Relaxed structures from a DFT study of the reaction InMe3 → InMe2* + Me* (dissociative adsorption) on bare Ru(0001)

They can include metastable forms and reference structures, such as a clean host or a free molecule. Learned potentials proposed many of the starting structures, and made any amorphous part.

A slab (C3H9InRu64), relaxed in r2SCAN+rVV10 with the first 32 atoms held:
77
Lattice="10.788 0 0 -5.394 9.3427 0 0 0 25" pbc="T T F"
Ru 0 1.557 6
Ru 2.697 1.557 6
Ru 5.394 1.557 6
Ru 8.091 1.557 6
Ru -1.348 3.893 6
Ru 1.349 3.893 6
Ru 4.046 3.893 6
Ru 6.743 3.893 6
Ru -2.697 6.229 6
Ru 0 6.229 6
Ru 2.697 6.229 6
Ru 5.394 6.229 6
Ru -4.045 8.564 6
Ru -1.348 8.564 6
Ru 1.349 8.564 6
Ru 4.046 8.564 6
Ru 1.349 0.779 8.126
Ru 4.045 0.779 8.126
Ru 6.743 0.779 8.126
Ru 9.44 0.779 8.126
Ru 0 3.114 8.126
Ru 2.697 3.114 8.126
Ru 5.394 3.114 8.126
Ru 8.091 3.114 8.126
Ru -1.348 5.45 8.126
Ru 1.349 5.45 8.126
Ru 4.046 5.45 8.126
Ru 6.743 5.45 8.126
Ru -2.697 7.786 8.126
Ru 0 7.786 8.126
Ru 2.697 7.786 8.126
Ru 5.394 7.786 8.126
Ru -0.006 1.559 10.25
Ru 1.346 3.892 10.224
Ru 4.045 3.879 10.239
Ru -4.037 8.571 10.237
Ru 2.697 1.559 10.257
Ru 5.393 1.557 10.255
Ru 8.089 1.557 10.25
Ru -1.352 3.89 10.254
Ru 6.739 3.895 10.254
Ru -2.701 6.23 10.251
Ru 0 6.233 10.255
Ru 2.689 6.234 10.252
Ru 5.392 6.231 10.26
Ru -1.348 8.566 10.261
Ru 1.346 8.565 10.253
Ru 4.037 8.569 10.252
Ru 1.35 0.753 12.289
Ru 4.043 0.779 12.301
Ru 6.742 0.78 12.308
Ru 9.427 0.785 12.295
Ru -0.002 3.114 12.342
Ru 2.687 3.12 12.335
Ru 5.399 3.109 12.298
Ru 8.081 3.119 12.298
Ru 1.345 5.448 12.337
Ru 6.747 5.446 12.317
Ru -1.384 5.467 12.293
Ru 4.061 5.457 12.299
Ru -2.69 7.788 12.301
Ru -0.002 7.792 12.303
Ru 2.692 7.79 12.31
Ru 5.397 7.801 12.306
C 1.333 3.892 14.001
H 0.449 3.376 14.447
H 2.23 3.386 14.433
H 1.331 4.926 14.426
In 4.878 6.549 14.693
H -5.027 9.141 15.236
H 4.303 4.008 15.621
C 5.748 8.22 15.816
C 4.183 4.996 16.063
H -4.019 7.938 16.076
H 3.134 5.168 16.305
H 5.154 8.348 16.722
H 4.78 5.074 16.972

A slab (C3H9InRu64), relaxed in r2SCAN+rVV10 with the first 32 atoms held:
77
Lattice="10.788 0 0 -5.394 9.3427 0 0 0 25" pbc="T T F"
Ru 0 1.557 6
Ru 2.697 1.557 6
Ru 5.394 1.557 6
Ru 8.091 1.557 6
Ru -1.348 3.893 6
Ru 1.349 3.893 6
Ru 4.046 3.893 6
Ru 6.743 3.893 6
Ru -2.697 6.229 6
Ru 0 6.229 6
Ru 2.697 6.229 6
Ru 5.394 6.229 6
Ru -4.045 8.564 6
Ru -1.348 8.564 6
Ru 1.349 8.564 6
Ru 4.046 8.564 6
Ru 1.349 0.779 8.126
Ru 4.045 0.779 8.126
Ru 6.743 0.779 8.126
Ru 9.44 0.779 8.126
Ru 0 3.114 8.126
Ru 2.697 3.114 8.126
Ru 5.394 3.114 8.126
Ru 8.091 3.114 8.126
Ru -1.348 5.45 8.126
Ru 1.349 5.45 8.126
Ru 4.046 5.45 8.126
Ru 6.743 5.45 8.126
Ru -2.697 7.786 8.126
Ru 0 7.786 8.126
Ru 2.697 7.786 8.126
Ru 5.394 7.786 8.126
Ru 2.695 1.557 10.249
Ru -1.351 3.883 10.239
Ru 1.346 3.894 10.248
Ru 6.741 3.897 10.246
Ru 5.395 6.229 10.246
Ru -4.056 8.57 10.238
Ru 1.348 8.565 10.231
Ru 0 1.56 10.254
Ru 5.394 1.56 10.256
Ru 8.086 1.56 10.258
Ru 4.044 3.894 10.256
Ru -2.702 6.228 10.255
Ru 0 6.233 10.255
Ru 2.697 6.231 10.255
Ru -1.346 8.565 10.255
Ru 4.043 8.562 10.258
Ru 1.345 0.78 12.296
Ru 4.016 0.8 12.294
Ru 6.741 0.781 12.345
Ru 9.468 0.799 12.295
Ru -0.004 3.117 12.296
Ru 2.695 3.117 12.302
Ru 5.393 3.124 12.298
Ru 8.082 3.115 12.297
Ru -1.349 5.438 12.301
Ru 1.348 5.418 12.295
Ru 6.73 5.449 12.32
Ru 4.049 5.452 12.298
Ru -2.711 7.798 12.302
Ru 2.694 7.789 12.346
Ru 5.388 7.782 12.297
Ru 0.005 7.79 12.36
C 1.398 8.595 14.015
H 6.795 0.288 14.437
H 2.292 8.087 14.449
H 0.51 8.088 14.462
In -2.186 6.525 14.689
H -1.262 4.019 15.425
H -3.89 8.577 15.439
C -1.202 4.994 15.904
C -2.998 8.158 15.9
H -0.153 5.272 16.017
H -2.237 8.937 15.976
H -1.686 4.974 16.881
H -3.225 7.765 16.891

A slab (C3H9InRu64), relaxed in r2SCAN+rVV10 with the first 32 atoms held:
77
Lattice="10.788 0 0 -5.394 9.3427 0 0 0 25" pbc="T T F"
Ru 0 1.557 6
Ru 2.697 1.557 6
Ru 5.394 1.557 6
Ru 8.091 1.557 6
Ru -1.348 3.893 6
Ru 1.349 3.893 6
Ru 4.046 3.893 6
Ru 6.743 3.893 6
Ru -2.697 6.229 6
Ru 0 6.229 6
Ru 2.697 6.229 6
Ru 5.394 6.229 6
Ru -4.045 8.564 6
Ru -1.348 8.564 6
Ru 1.349 8.564 6
Ru 4.046 8.564 6
Ru 1.349 0.779 8.126
Ru 4.045 0.779 8.126
Ru 6.743 0.779 8.126
Ru 9.44 0.779 8.126
Ru 0 3.114 8.126
Ru 2.697 3.114 8.126
Ru 5.394 3.114 8.126
Ru 8.091 3.114 8.126
Ru -1.348 5.45 8.126
Ru 1.349 5.45 8.126
Ru 4.046 5.45 8.126
Ru 6.743 5.45 8.126
Ru -2.697 7.786 8.126
Ru 0 7.786 8.126
Ru 2.697 7.786 8.126
Ru 5.394 7.786 8.126
Ru 2.695 1.557 10.249
Ru -1.351 3.884 10.239
Ru 1.346 3.894 10.249
Ru 6.742 3.897 10.243
Ru 5.395 6.229 10.245
Ru -4.056 8.57 10.241
Ru 1.347 8.565 10.232
Ru 0 1.559 10.254
Ru 5.394 1.56 10.256
Ru 8.086 1.56 10.258
Ru 4.043 3.894 10.256
Ru -2.702 6.228 10.256
Ru -0.002 6.232 10.256
Ru 2.697 6.231 10.256
Ru -1.345 8.566 10.254
Ru 4.043 8.562 10.258
Ru 1.343 0.78 12.298
Ru 4.016 0.801 12.295
Ru 6.739 0.78 12.344
Ru 9.468 0.798 12.296
Ru -0.005 3.117 12.296
Ru 2.697 3.117 12.301
Ru 5.391 3.126 12.297
Ru 8.083 3.116 12.297
Ru -1.345 5.441 12.305
Ru 1.345 5.419 12.295
Ru 4.051 5.449 12.297
Ru 6.725 5.446 12.317
Ru -2.708 7.798 12.304
Ru 2.692 7.789 12.346
Ru 5.388 7.782 12.298
Ru 0.006 7.788 12.357
C 1.384 8.591 14.018
H 6.788 0.287 14.434
H 2.284 8.085 14.444
H 0.503 8.088 14.477
In -2.33 6.455 14.686
H -1.275 3.986 15.397
H -2.926 9.084 15.396
H -4.204 7.981 15.945
C -3.125 8.123 15.867
C -1.562 4.864 15.971
H -0.7 5.249 16.517
H -2.355 4.609 16.677
H -2.67 8.079 16.858

A slab (C3H9InRu64), relaxed in r2SCAN+rVV10 with the first 32 atoms held:
77
Lattice="10.788 0 0 -5.394 9.3427 0 0 0 25" pbc="T T F"
Ru 0 1.557 6
Ru 2.697 1.557 6
Ru 5.394 1.557 6
Ru 8.091 1.557 6
Ru -1.348 3.893 6
Ru 1.348 3.893 6
Ru 4.045 3.893 6
Ru 6.743 3.893 6
Ru -2.697 6.228 6
Ru 0 6.228 6
Ru 2.697 6.228 6
Ru 5.394 6.228 6
Ru -4.045 8.564 6
Ru -1.348 8.564 6
Ru 1.348 8.564 6
Ru 4.045 8.564 6
Ru 1.348 0.779 8.126
Ru 4.045 0.779 8.126
Ru 6.743 0.779 8.126
Ru 9.44 0.779 8.126
Ru 0 3.114 8.126
Ru 2.697 3.114 8.126
Ru 5.394 3.114 8.126
Ru 8.091 3.114 8.126
Ru -1.348 5.45 8.126
Ru 1.348 5.45 8.126
Ru 4.045 5.45 8.126
Ru 6.743 5.45 8.126
Ru -2.697 7.786 8.126
Ru 0 7.786 8.126
Ru 2.697 7.786 8.126
Ru 5.394 7.786 8.126
Ru 2.687 1.563 10.247
Ru 8.097 1.563 10.247
Ru 4.045 3.89 10.249
Ru 6.739 3.89 10.249
Ru -2.704 6.24 10.238
Ru 2.7 6.24 10.239
Ru -0.002 1.553 10.251
Ru 5.392 1.565 10.251
Ru -1.353 3.893 10.253
Ru 1.348 3.893 10.255
Ru -0.002 6.222 10.257
Ru 5.392 6.229 10.255
Ru -4.043 8.568 10.255
Ru -1.354 8.562 10.254
Ru 1.35 8.562 10.254
Ru 4.039 8.568 10.256
Ru 1.334 0.786 12.302
Ru 4.062 0.771 12.325
Ru 6.719 0.772 12.326
Ru 9.447 0.786 12.302
Ru -0.001 3.103 12.314
Ru 2.69 3.119 12.3
Ru 8.092 3.118 12.299
Ru 5.391 3.156 12.3
Ru -1.368 5.45 12.307
Ru 1.361 5.449 12.308
Ru 4.045 5.451 12.297
Ru 6.736 5.452 12.297
Ru -2.732 7.773 12.302
Ru -0.005 7.812 12.343
Ru 2.728 7.773 12.302
Ru 5.391 7.786 12.303
C 5.395 0.034 14.028
H 4.504 0.561 14.445
H 6.287 0.562 14.443
H 0.003 8.366 14.491
In 0 5.02 14.686
H 2.513 5.856 15.511
H -2.523 5.747 15.561
H -2.3 3.999 15.746
H 2.314 4.122 15.817
C -1.83 4.973 15.888
C 1.83 5.096 15.888
H -1.564 5.116 16.936
H 1.556 5.306 16.923
